Relaxed structures: F-43m SiC(110) on P-3m1 Mg3Sb2(0001)

5 cells of SiC(110) on 4 of Mg3Sb2(0001), with [001] along [11-20]; the film is strained by +4.8% and +2.7% in the plane and −1.1% along its normal. The learned potential PET-MAD placed the film on the substrate, for up to three pairs of terminations. DFT then relaxed up to 6 Å on each side of the interface, with the rest of the substrate held and the rest of the film rigid, and the same atoms of each slab alone.

The interface (60 C, 48 Mg, 32 Sb and 60 Si atoms), relaxed in r2SCAN+rVV10:
200
Lattice="4.5591 0 0 0 15.793 0 0 0 60.48" pbc="T T F"
Mg 2.277 1.322 7.62
Mg 4.557 5.27 7.62
Mg 2.277 9.219 7.62
Mg 4.557 13.167 7.62
Sb 4.557 2.638 8.332
Sb 2.278 6.586 8.332
Sb 4.557 10.534 8.332
Sb 2.278 14.483 8.332
Mg 0.008 0.003 10.068
Mg 2.287 3.952 10.068
Mg 0.008 7.9 10.068
Mg 2.287 11.848 10.068
Sb 2.28 1.315 11.657
Sb 0.001 5.263 11.657
Sb 2.28 9.211 11.657
Sb 0.001 13.16 11.657
Mg 0 2.632 12.662
Mg 2.28 6.58 12.662
Mg 0 10.529 12.662
Mg 2.28 14.477 12.662
Mg 2.28 1.316 14.58
Mg 0 5.264 14.58
Mg 2.28 9.213 14.58
Mg 0 13.161 14.58
Sb 0 2.632 15.585
Sb 2.28 6.58 15.585
Sb 0 10.529 15.585
Sb 2.28 14.477 15.585
Mg 0 0 17.223
Mg 2.28 3.948 17.223
Mg 0 7.897 17.223
Mg 2.28 11.845 17.223
Sb 2.28 1.316 18.86
Sb 0 5.264 18.86
Sb 2.28 9.213 18.86
Sb 0 13.161 18.86
Mg 0 2.632 19.866
Mg 2.28 6.58 19.866
Mg 0 10.529 19.866
Mg 2.28 14.477 19.866
Mg 2.28 1.316 21.783
Mg 0 5.264 21.783
Mg 2.28 9.213 21.783
Mg 0 13.161 21.783
Sb 0 2.632 22.789
Sb 2.28 6.58 22.789
Sb 0 10.529 22.789
Sb 2.28 14.477 22.789
Mg 0 0 24.426
Mg 2.28 3.948 24.426
Mg 0 7.897 24.426
Mg 2.28 11.845 24.426
Sb 2.28 1.316 26.063
Sb 0 5.264 26.063
Sb 2.28 9.213 26.063
Sb 0 13.161 26.063
Mg 0 2.632 27.069
Mg 2.28 6.58 27.069
Mg 0 10.529 27.069
Mg 2.28 14.477 27.069
Mg 2.28 1.316 28.986
Mg 0 5.264 28.986
Mg 2.28 9.213 28.986
Mg 0 13.161 28.986
Sb 0.079 2.644 30.003
Sb 2.282 6.598 29.962
Sb 4.546 10.535 30.048
Sb 2.253 14.476 30.038
Mg 2.21 11.884 31.342
Mg 0.074 7.912 31.4
Mg 2.492 2.95 31.811
Mg 0.618 0.313 31.963
Sb 2.645 8.428 33.513
Sb 2.932 0.815 33.675
Sb 2.593 4.942 33.654
Sb 2.865 11.911 33.993
Mg 0.091 3.059 34.347
Mg 0.254 6.56 34.316
Mg 0.4 10.163 34.298
Mg 4.305 14.229 35.072
Si 1.902 1.537 36.328
C 0.979 3.163 36.272
Si 1.943 4.792 36.272
C 0.974 6.42 36.298
Si 1.929 8.031 36.323
C 0.953 9.614 36.304
C 0.922 15.761 36.323
Si 1.899 11.227 36.394
C 0.875 12.763 36.41
Si 1.958 14.231 36.465
C 3.206 1.613 37.728
Si 4.327 3.193 37.713
C 3.224 4.794 37.697
Si 4.329 6.396 37.723
C 3.217 7.98 37.714
Si 4.314 9.577 37.736
Si 4.334 0.047 37.791
C 3.196 11.148 37.786
Si 4.31 12.709 37.849
C 3.226 14.285 37.859
C 0.907 0.066 39.329
Si 2.032 1.637 39.287
C 0.907 3.219 39.273
Si 2.04 4.8 39.26
C 0.91 6.382 39.278
Si 2.036 7.966 39.278
C 0.906 9.543 39.285
Si 2.033 11.118 39.318
Si 2.02 14.272 39.348
C 0.905 12.686 39.363
Si 4.319 0.065 40.836
C 3.196 1.648 40.805
Si 4.33 3.224 40.807
C 3.194 4.799 40.795
Si 4.33 6.376 40.808
C 3.197 7.955 40.804
Si 4.332 9.532 40.811
C 3.197 11.104 40.825
C 3.199 14.275 40.839
Si 4.316 12.687 40.85
C 0.92 0.056 42.345
Si 2.048 1.635 42.345
C 0.92 3.214 42.345
Si 2.048 4.794 42.345
C 0.92 6.373 42.345
Si 2.048 7.953 42.345
C 0.92 9.532 42.345
Si 2.048 11.111 42.345
C 0.92 12.69 42.345
Si 2.048 14.27 42.345
Si 4.327 0.056 43.866
C 3.199 1.635 43.865
Si 4.327 3.215 43.866
C 3.199 4.794 43.865
Si 4.327 6.373 43.866
C 3.199 7.952 43.865
Si 4.327 9.532 43.866
C 3.199 11.111 43.865
Si 4.327 12.69 43.866
C 3.199 14.27 43.865
C 0.92 0.056 45.386
Si 2.048 1.635 45.387
C 0.92 3.214 45.386
Si 2.048 4.794 45.387
C 0.92 6.373 45.386
Si 2.048 7.953 45.387
C 0.92 9.532 45.386
Si 2.048 11.111 45.387
C 0.92 12.69 45.386
Si 2.048 14.27 45.387
Si 4.327 0.056 46.907
C 3.199 1.635 46.907
Si 4.327 3.215 46.907
C 3.199 4.794 46.907
Si 4.327 6.373 46.907
C 3.199 7.952 46.907
Si 4.327 9.532 46.907
C 3.199 11.111 46.907
Si 4.327 12.69 46.907
C 3.199 14.27 46.907
C 0.925 0.056 48.428
Si 2.051 1.635 48.427
C 0.925 3.215 48.428
Si 2.051 4.793 48.427
C 0.925 6.373 48.428
Si 2.051 7.952 48.427
C 0.925 9.532 48.428
Si 2.051 11.111 48.427
C 0.925 12.69 48.428
Si 2.051 14.269 48.427
Si 4.324 0.055 49.925
C 3.195 1.635 49.947
Si 4.324 3.213 49.925
C 3.195 4.793 49.947
Si 4.324 6.372 49.925
C 3.195 7.952 49.947
Si 4.324 9.531 49.925
C 3.195 11.111 49.947
Si 4.324 12.689 49.925
C 3.195 14.269 49.947
C 0.961 0.053 51.501
Si 2.049 1.632 51.52
C 0.961 3.212 51.501
Si 2.049 4.791 51.52
C 0.961 6.37 51.501
Si 2.049 7.949 51.52
C 0.961 9.529 51.501
Si 2.049 11.108 51.52
C 0.961 12.687 51.501
Si 2.049 14.267 51.52
Si 4.104 0.054 52.703
Si 4.104 3.212 52.703
Si 4.104 6.371 52.703
Si 4.104 9.529 52.703
Si 4.104 12.688 52.703
C 3.291 1.631 52.9
C 3.291 4.79 52.9
C 3.291 7.948 52.9
C 3.291 11.107 52.9
C 3.291 14.266 52.9

The strained slab of F-43m SiC(110) alone (60 C and 60 Si atoms), relaxed in r2SCAN+rVV10:
120
Lattice="4.5591 0 0 0 15.793 0 0 0 30.24" pbc="T T F"
C 1.059 0.041 6.829
C 1.059 3.2 6.829
C 1.059 6.359 6.828
C 1.06 9.517 6.828
C 1.059 12.676 6.829
Si 1.892 1.621 7.014
Si 1.892 4.779 7.014
Si 1.892 7.938 7.014
Si 1.892 11.096 7.014
Si 1.892 14.255 7.014
Si 4.383 0.041 8.212
C 3.293 1.621 8.237
Si 4.383 3.2 8.211
C 3.293 4.779 8.237
Si 4.383 6.358 8.211
C 3.293 7.938 8.237
Si 4.383 9.517 8.211
C 3.294 11.096 8.237
Si 4.383 12.675 8.211
C 3.293 14.255 8.237
C 0.957 0.041 9.795
Si 2.086 1.621 9.803
C 0.956 3.2 9.795
Si 2.085 4.78 9.803
C 0.956 6.359 9.795
Si 2.086 7.938 9.803
C 0.956 9.517 9.795
Si 2.086 11.096 9.803
C 0.957 12.676 9.795
Si 2.086 14.255 9.803
Si 4.38 0.042 11.312
C 3.251 1.621 11.312
Si 4.38 3.201 11.312
C 3.25 4.78 11.312
Si 4.38 6.359 11.312
C 3.25 7.938 11.312
Si 4.38 9.517 11.312
C 3.25 11.097 11.312
Si 4.38 12.676 11.312
C 3.25 14.256 11.312
C 0.967 0.042 12.839
Si 2.095 1.622 12.839
C 0.967 3.201 12.839
Si 2.095 4.78 12.839
C 0.967 6.359 12.839
Si 2.095 7.939 12.839
C 0.967 9.518 12.839
Si 2.095 11.097 12.839
C 0.967 12.677 12.839
Si 2.095 14.256 12.839
Si 4.374 0.042 14.36
C 3.246 1.621 14.36
Si 4.374 3.201 14.36
C 3.246 4.78 14.36
Si 4.374 6.359 14.36
C 3.246 7.939 14.36
Si 4.374 9.518 14.36
C 3.246 11.097 14.36
Si 4.374 12.677 14.36
C 3.246 14.256 14.36
C 0.967 0.042 15.881
Si 2.095 1.622 15.881
C 0.967 3.201 15.881
Si 2.095 4.78 15.881
C 0.967 6.359 15.881
Si 2.095 7.939 15.881
C 0.967 9.518 15.881
Si 2.095 11.097 15.881
C 0.967 12.677 15.881
Si 2.095 14.256 15.881
Si 4.374 0.042 17.402
C 3.246 1.621 17.401
Si 4.374 3.201 17.402
C 3.246 4.78 17.401
Si 4.374 6.359 17.402
C 3.246 7.939 17.401
Si 4.374 9.518 17.402
C 3.246 11.097 17.401
Si 4.374 12.677 17.402
C 3.246 14.256 17.401
C 0.972 0.042 18.922
Si 2.098 1.621 18.921
C 0.972 3.201 18.922
Si 2.098 4.78 18.921
C 0.972 6.359 18.922
Si 2.098 7.938 18.921
C 0.972 9.518 18.922
Si 2.098 11.097 18.921
C 0.972 12.677 18.922
Si 2.098 14.256 18.921
Si 4.371 0.041 20.419
C 3.242 1.621 20.442
Si 4.371 3.2 20.419
C 3.242 4.78 20.442
Si 4.371 6.358 20.419
C 3.242 7.938 20.442
Si 4.371 9.517 20.419
C 3.242 11.097 20.442
Si 4.371 12.676 20.419
C 3.242 14.256 20.442
C 1.008 0.039 21.996
Si 2.096 1.618 22.014
C 1.008 3.198 21.996
Si 2.096 4.777 22.014
C 1.008 6.356 21.996
Si 2.096 7.936 22.014
C 1.008 9.515 21.996
Si 2.096 11.094 22.014
C 1.008 12.674 21.996
Si 2.096 14.253 22.014
Si 4.151 0.04 23.197
Si 4.151 3.198 23.197
Si 4.151 6.357 23.197
Si 4.151 9.516 23.197
Si 4.151 12.674 23.197
C 3.337 1.617 23.395
C 3.337 4.776 23.395
C 3.337 7.935 23.395
C 3.337 11.093 23.395
C 3.337 14.252 23.395
